Relaxed structures: amorphous SiO2/HfO2 with an oxide layer of 75% Cs and 25% Ca

Each slab has the added oxide between SiO2 below and HfO2 above. Learned potentials melted, quenched and relaxed it. DFT then relaxed only its middle, for up to 12 steps.

A slab (Ca2Cs6Hf24O101Si24), relaxed in r2SCAN:
157
Lattice="10.5 0 0 0 10.5 0 0 0 30" pbc="T T F"
O 8.124 0.929 5.254
O 7.974 6.078 5.397
O 0.269 1.223 5.526
O 9.106 3.44 5.454
O 7.489 8.835 5.471
O 5.513 0.102 5.567
Si 9.298 1.867 5.892
Si 7.098 10.354 5.915
O 2.879 0.58 6.066
O 4.642 2.486 6.158
Si 8.251 4.642 6.176
O 5.643 7.14 6.191
Si 7.268 7.373 6.151
O 1.047 9.253 6.33
Si 1.318 0.357 6.446
Si 4.408 0.924 6.45
O 6.774 4.021 6.376
O 4.247 4.987 6.413
O 2.831 7.26 6.51
Si 5.257 3.793 6.845
Si 4.265 6.544 6.833
Si 1.547 7.996 7.236
O 7.22 0.104 7.527
O 9.171 1.807 7.512
O 0.276 7.023 7.519
O 9.016 5.047 7.565
O 8.074 7.434 7.584
O 4.71 0.629 8.04
O 1.049 0.831 7.983
Si 9.333 6.546 8.139
O 5.75 8.758 8.344
O 5.366 3.629 8.457
O 4.401 6.579 8.455
O 2.059 8.61 8.644
Si 6.03 10.327 8.581
Si 10.263 1.562 8.664
O 2.837 3.448 9.017
O 0.233 2.896 9.431
Si 5.129 7.662 9.382
O 9.59 0.477 9.708
Si 4.333 3.773 9.711
O 9.45 6.527 9.747
O 6.136 0.401 10.055
Si 1.696 3.116 10.152
Si 2.457 8.436 10.188
O 6.283 7.147 10.41
O 4.069 8.36 10.366
O 4.386 5.077 10.584
O 1.88 6.98 10.574
O 4.863 2.596 10.71
Cs 7.835 3.945 10.829
O 7.747 9.292 10.874
O 2.033 1.801 11.008
Si 9.198 10.05 10.973
O 10.133 8.714 11.139
O 2.006 9.682 11.067
O 1.512 4.364 11.159
Si 9.701 7.148 11.248
Si 5.37 1.187 11.255
Si 7.074 7.998 11.566
Si 1.692 5.866 11.75
O 4.125 0.418 11.884
Si 2.475 0.499 11.928
O 8.273 7.007 12.004
O 9.114 0.541 12.248
O 0.142 6.25 12.193
O 6.594 1.445 12.29
Ca 4.869 6.016 12.482
O 6.074 8.211 12.806
O 2.688 6.016 12.961
Si 7.829 0.892 13.218
O 1.875 0.512 13.371
O 5.84 4.538 13.677
O 7.457 10.068 14.023
O 8.169 2.136 14.179
Cs 2.618 3.199 14.226
Si 6.51 8.763 14.416
Cs 2.294 8.442 14.579
Hf 6.385 3.052 14.749
O 5.032 1.777 14.783
O 7.41 7.652 15.074
O 5.153 9.156 15.161
Cs 9.293 5.804 15.948
Cs 10.414 0.615 15.955
Ca 4.501 0.505 16.488
O 6.46 3.521 16.651
O 2.808 2.06 16.9
Cs 5.543 6.84 16.989
O 0.839 7.839 17.353
O 3.903 9.409 18.3
O 8.398 9.772 18.346
Hf 2.481 2.919 18.531
Hf 6.225 3.108 18.543
O 0.856 4.392 18.529
O 0.6 1.942 18.623
O 4.332 4.064 18.59
O 5.225 1.352 18.675
O 7.976 4.361 18.654
Hf 9.828 8.442 18.718
O 0.903 9.894 18.667
Hf 2.251 8.324 18.787
O 7.855 1.888 18.927
O 8.665 6.893 18.983
Hf 9.549 3.053 19.243
O 2.982 6.5 19.357
Hf 4.357 0.039 19.938
O 5.964 6.579 19.905
Hf 8.014 0.197 20.049
O 2.783 1.488 19.97
O 0.691 7.442 19.954
Hf 1.093 5.545 20.142
Hf 7.708 5.675 20.139
Hf 0.922 0.581 20.206
Hf 4.432 5.345 20.162
O 9.653 1.622 20.64
O 6.159 4.069 20.563
O 9.716 4.529 20.643
O 2.628 9.452 20.607
O 9.648 9.517 20.603
O 6.193 9.86 20.564
O 2.631 4.273 20.671
O 0.917 0.208 22.278
O 4.417 0.215 22.274
O 7.917 0.216 22.276
O 0.921 5.458 22.282
O 4.418 5.467 22.279
O 7.917 5.468 22.282
O 0.919 2.933 22.472
O 4.418 2.941 22.475
O 7.921 2.942 22.47
O 0.918 8.182 22.463
O 4.419 8.189 22.477
O 7.917 8.189 22.475
Hf 2.668 4.054 22.764
Hf 6.169 4.058 22.76
Hf 9.671 4.056 22.763
Hf 2.667 9.303 22.756
Hf 6.167 9.306 22.762
Hf 9.668 9.305 22.757
Hf 0.917 1.465 23.863
Hf 4.417 1.468 23.86
Hf 7.918 1.472 23.859
Hf 0.918 6.72 23.861
Hf 4.417 6.718 23.866
Hf 7.917 6.721 23.866
O 2.666 0.173 24.228
O 6.165 0.178 24.231
O 9.667 0.175 24.23
O 2.67 5.425 24.236
O 6.166 5.427 24.234
O 9.668 5.427 24.235
O 2.666 2.615 24.292
O 6.17 2.618 24.285
O 9.668 2.617 24.289
O 2.663 7.867 24.287
O 6.168 7.869 24.294
O 9.671 7.87 24.286

A slab (Ca2Cs6Hf24O101Si24), relaxed in r2SCAN:
157
Lattice="10.5 0 0 0 10.5 0 0 0 30" pbc="T T F"
O 7.371 4.934 5.246
O 4.651 5.591 5.218
O 6.246 7.569 5.432
O 1.428 1.684 5.493
O 9.384 2.866 5.488
O 2.756 3.813 5.454
Si 6.162 5.963 5.735
O 9.777 0.232 5.757
O 4.251 1.66 5.92
Si 3.29 5.213 6.037
O 2.093 6.323 6.049
Si 10.389 1.69 6.061
Si 2.782 2.344 6.142
O 6.855 2.518 6.098
Si 8.045 3.649 6.074
O 6.211 10.37 6.059
O 8.3 8.687 6.206
O 0.492 8.458 6.396
Si 6.706 8.83 6.378
Si 5.757 1.38 6.533
Si 9.676 9.382 6.641
Si 1.117 7.121 7.087
O 6.214 5.723 7.34
O 8.59 4.231 7.514
O 3.717 4.89 7.567
O 10.267 6.33 7.573
O 10.495 1.789 7.693
O 2.528 2.356 7.761
O 6.161 8.542 7.875
O 5.701 1.542 8.146
O 9.468 9.701 8.212
Si 9.78 4.975 8.339
O 0.676 4.146 8.378
Si 5.046 5.304 8.372
O 2.06 7.514 8.358
Si 1.121 2.605 8.535
O 5.623 4.027 9.177
O 4.921 6.567 9.35
Si 6.046 7.794 9.331
Si 5.77 2.447 9.455
O 9.073 5.408 9.702
Si 9.797 9.73 9.792
Si 1.535 7.963 9.862
O 0.911 9.492 9.866
O 7.351 7.141 10.023
O 1.185 2.309 10.121
O 5.197 8.956 10.098
O 7.173 2.164 10.197
O 0.385 6.949 10.311
O 9.201 0.563 10.52
O 4.61 2.175 10.521
Si 9.132 6.882 10.51
O 9.114 8.562 10.661
O 2.81 8.016 10.904
O 3.272 0.065 11.143
Si 3.994 9.104 11.143
Si 7.863 1.136 11.247
Si 3.845 1.461 11.731
Si 1.206 2.869 11.652
O 0.8 4.432 11.823
O 6.871 10.464 11.771
Cs 6.545 4.813 11.995
O 9.124 6.265 12.06
O 2.715 2.523 12.212
O 8.184 2.036 12.548
O 0.252 2.026 12.642
O 4.744 9.015 12.599
Si 10.283 5.327 12.826
O 4.84 1.11 12.974
Si 5.813 10.238 13.044
Si 9.428 2.475 13.531
O 9.361 4.125 13.529
Cs 9.347 9.191 13.669
O 0.527 6.187 13.907
O 6.517 9.917 14.395
Cs 2.74 7.764 14.555
O 9.445 1.803 14.939
Cs 1.883 3.163 15.431
Cs 8.922 5.791 16.287
O 3.26 5.528 16.506
Cs 7.276 1.054 16.647
O 6.83 4.02 17.478
O 0.639 4.794 17.496
Ca 5.235 5.868 17.562
O 0.664 7.875 17.572
Hf 1.957 6.169 17.786
O 3.683 7.585 18.12
O 6.375 7.12 19.236
Hf 0.287 8.804 19.247
Hf 7.154 3.662 19.316
O 9.009 9.961 19.336
O 2.315 2.245 19.393
Ca 0.315 3.581 19.355
O 8.831 4.814 19.434
O 2.488 4.959 19.448
O 2.034 10.004 19.362
O 5.313 4.761 19.544
O 5.494 9.666 19.638
Hf 3.614 8.687 19.681
O 8.358 2.106 19.791
O 5.581 2.177 19.76
Hf 3.846 3.326 20.047
O 1.632 7.515 20.043
O 9.285 7.553 19.96
Hf 7.426 8.619 20.023
Hf 9.189 0.775 20.981
Hf 1.975 0.888 20.956
Hf 8.935 5.918 21.041
Hf 5.667 6.134 21.027
Hf 5.359 0.644 21.061
O 0.285 1.979 21.072
Hf 2.217 5.999 21.133
O 3.964 7.232 21.066
O 0.318 5.12 21.427
O 0.301 9.924 21.418
O 3.733 1.952 21.495
O 7.216 4.711 21.473
O 3.7 9.97 21.499
O 7.285 10.232 21.474
O 3.811 4.699 21.611
O 7.27 7.372 21.569
O 2.033 0.672 23.188
O 5.527 0.671 23.182
O 9.036 0.674 23.18
O 2.033 5.921 23.184
O 5.53 5.922 23.184
O 9.034 5.925 23.182
O 2.031 3.399 23.378
O 5.528 3.4 23.373
O 9.03 3.402 23.375
O 2.033 8.648 23.376
O 5.529 8.65 23.38
O 9.033 8.654 23.376
Hf 0.28 4.519 23.668
Hf 3.779 4.519 23.669
Hf 7.279 4.519 23.668
Hf 0.284 9.77 23.669
Hf 3.78 9.768 23.673
Hf 7.281 9.767 23.667
Hf 2.03 1.934 24.77
Hf 5.529 1.933 24.763
Hf 9.03 1.932 24.763
Hf 2.031 7.184 24.767
Hf 5.53 7.183 24.768
Hf 9.032 7.186 24.764
O 0.281 0.644 25.14
O 3.782 0.645 25.142
O 7.282 0.644 25.133
O 0.281 5.896 25.136
O 3.78 5.894 25.14
O 7.282 5.894 25.136
O 0.278 3.085 25.193
O 3.78 3.086 25.195
O 7.277 3.083 25.189
O 0.281 8.337 25.194
O 3.779 8.335 25.2
O 7.281 8.335 25.193

A slab (Ca2Cs6Hf24O101Si24), relaxed in r2SCAN:
157
Lattice="10.5 0 0 0 10.5 0 0 0 30" pbc="T T F"
O 0.847 8.879 5.112
O 0.932 1.259 5.327
O 0.265 6.257 5.439
O 2.784 7.264 5.454
Si 1.23 7.497 5.882
O 1.045 3.868 6.032
Si 0.783 10.255 5.963
O 8.918 4.305 6.101
O 5.348 8.243 6.064
O 4.71 5.647 6.192
Si 10.377 4.962 6.345
Si 4.135 7.156 6.311
Si 1.398 2.364 6.456
O 9.794 10.191 6.559
O 8.168 1.87 6.682
O 4.761 0.127 6.848
O 2.973 2.084 6.758
O 6.418 3.913 6.879
O 2.071 10.156 6.981
Si 7.937 3.423 7.056
Si 5.804 9.42 7.132
O 7.31 9.97 7.064
Si 8.584 0.428 7.306
Si 3.33 0.616 7.387
Si 5.347 4.935 7.507
O 1.03 7.616 7.511
O 0.608 2.029 7.837
O 10.328 5.417 7.908
O 3.703 7.353 7.87
O 4.253 4.157 8.416
O 5.888 6.121 8.529
O 8.192 3.64 8.629
O 5.713 8.797 8.636
Si 0.256 6.779 8.676
O 9.165 0.664 8.828
Si 4.938 7.411 8.926
O 3.46 0.611 8.995
Si 10.466 1.55 9.24
O 9.498 7.557 9.204
O 1.392 6.83 9.913
Si 3.921 3.836 9.972
O 1.077 0.718 10.12
O 10.081 2.788 10.193
Si 8.675 3.652 10.183
Si 2.673 1.034 10.302
O 4.146 7.304 10.344
O 2.968 2.601 10.384
O 2.993 4.981 10.544
Ca 7.996 7.056 10.565
O 5.359 3.751 10.683
Si 2.729 6.526 10.745
O 8.818 5.071 10.829
O 7.698 2.7 11.119
O 5.591 1.238 11.452
O 3.207 0.205 11.572
Si 6.176 2.727 11.626
O 5.411 9.177 11.913
Si 4.723 0.148 12.303
Cs 0.694 9.225 12.341
O 2.447 6.732 12.353
O 8.809 8.061 12.475
O 6.535 6.901 12.601
Cs 0.231 4.53 13.123
O 4.376 5.076 13.053
Si 5.568 8.128 13.123
O 6.072 3.151 13.192
Si 7.895 7.328 13.532
Si 3.397 6.237 13.671
O 4.725 0.262 13.861
O 4.247 7.656 13.88
Cs 8.177 1.132 14.009
Si 4.937 3.935 14.091
O 6.745 8.542 14.282
O 8.466 6.391 14.633
O 3.717 3.081 14.729
O 2.675 5.725 15.01
O 9.344 3.633 15.422
O 5.511 4.612 15.443
Cs 2.824 10.418 15.849
Si 6.782 8.816 15.991
O 8.315 9.283 16.088
O 10.418 1.015 16.232
Ca 7.653 5.026 16.241
O 5.729 9.962 16.376
Hf 3.616 4.035 16.557
Cs 0.534 6.755 16.724
O 6.413 7.427 16.703
O 7.603 1.567 16.812
O 1.753 3.456 16.841
Hf 10.275 2.981 16.915
Hf 9.201 0.033 17.422
O 4.753 2.645 17.645
Hf 6.1 0.933 17.697
O 9.409 4.629 17.991
O 6.325 5.158 18.141
O 3.718 5.428 18.24
O 4.079 8.461 18.275
O 10.307 9.099 18.261
Hf 5.406 6.939 18.386
O 9.569 1.748 18.578
O 7.436 10.157 18.742
Hf 5.776 3.68 19.314
O 6.452 1.786 19.56
Cs 2.001 2.053 19.677
O 1.062 4.864 19.699
O 6.801 7.618 19.677
Hf 9.531 5.017 19.92
O 1.871 7.376 19.958
O 7.65 3.869 20.055
Hf 2.828 5.516 20.134
Hf 0.269 8.722 20.106
Hf 3.426 8.781 20.104
Hf 8.435 1.94 20.192
O 1.824 9.937 20.195
Hf 7.046 9.273 20.51
O 4.277 3.865 20.573
O 4.367 6.934 20.591
O 9.718 6.974 20.626
O 5.081 10.006 20.598
O 9.258 10.3 20.696
O 9.889 3.232 20.783
O 3.107 1.698 22.329
O 8.354 1.696 22.325
O 3.102 5.19 22.331
O 8.351 5.19 22.333
O 3.105 8.689 22.332
O 8.353 8.687 22.331
O 0.379 1.693 22.526
O 5.631 1.692 22.521
O 0.377 5.192 22.534
O 5.628 5.19 22.528
O 0.379 8.689 22.529
O 5.629 8.69 22.526
Hf 4.513 3.441 22.814
Hf 9.764 3.441 22.818
Hf 4.514 6.939 22.815
Hf 9.764 6.941 22.821
Hf 4.517 10.442 22.815
Hf 9.767 10.441 22.812
Hf 1.851 1.692 23.913
Hf 7.101 1.692 23.91
Hf 1.85 5.19 23.918
Hf 7.099 5.19 23.916
Hf 1.85 8.69 23.916
Hf 7.099 8.689 23.914
O 0.702 3.439 24.345
O 3.142 3.441 24.287
O 5.952 3.44 24.339
O 8.393 3.44 24.29
O 0.701 6.943 24.349
O 3.142 6.94 24.286
O 5.951 6.941 24.341
O 8.392 6.941 24.291
O 0.704 10.442 24.339
O 3.145 10.443 24.285
O 5.954 10.443 24.339
O 8.393 10.444 24.279
